Relaxed point defects in CuAgSe2 (P42/ncm)

Each is one defect in a periodic cell, named by the atoms that it adds and removes. Nearby atoms may have rearranged, and its site needn't be the most stable one. Unless it was free, the lattice is the bulk crystal's, which may come from another functional.

One Ag vacancy (Ag15Cu16Se32), relaxed in r2SCAN:
63
Lattice="10.6177 0 0 10.6177 10.6177 0 21.2353 0 14.7744" pbc="T T T"
Ag 5.309 0 0
Ag 7.871 2.747 0
Ag 13.374 2.757 0.032
Ag 5.309 5.309 0
Ag 10.618 5.309 0
Ag 13.365 7.871 0
Se 11.128 0.51 2.139
Se 5.75 0.445 2.406
Se 7.525 2.183 2.383
Se 12.851 2.233 2.404
Se 11.063 5.75 2.406
Se 16.372 5.754 2.399
Se 12.8 7.525 2.383
Se 18.128 7.511 2.406
Cu 9.417 1.283 3.562
Cu 22.519 9.417 3.562
Cu 14.609 1.331 3.737
Cu 11.948 3.991 3.737
Cu 17.273 3.964 3.672
Cu 19.912 6.645 3.729
Cu 14.582 6.655 3.672
Cu 17.263 9.295 3.729
Se 20.78 3.044 4.982
Se 15.505 3.128 5.009
Se 19.036 4.826 4.997
Se 13.746 4.887 5.009
Se 26.061 8.418 4.997
Se 20.825 8.46 4.974
Se 19.077 10.207 4.974
Se 24.279 10.163 4.982
Ag 18.773 0.128 7.39
Ag 21.107 2.462 7.385
Ag 16.094 2.802 7.394
Ag 18.434 5.141 7.38
Ag 24.037 5.476 7.394
Ag 26.377 7.816 7.38
Ag 21.364 8.156 7.39
Ag 23.697 10.489 7.385
Se 23.393 0.411 9.8
Se 18.191 0.455 9.792
Se 16.409 2.199 9.777
Se 21.646 2.158 9.8
Se 28.725 5.731 9.765
Se 23.435 5.792 9.777
Se 26.966 7.49 9.765
Se 21.69 7.574 9.792
Cu 25.208 1.323 11.045
Cu 22.558 3.972 11.045
Cu 30.522 6.626 11.037
Cu 27.862 9.287 11.037
Cu 27.889 3.962 11.103
Cu 25.198 6.654 11.103
Cu 19.952 1.2 11.212
Cu 33.053 9.334 11.212
Se 24.342 3.107 12.368
Se 29.67 3.092 12.391
Se 26.099 4.863 12.375
Se 31.408 4.868 12.368
Se 29.62 8.384 12.371
Se 34.945 8.435 12.391
Se 36.721 10.172 12.368
Se 31.343 10.108 12.636
Ag 29.096 7.861 14.743
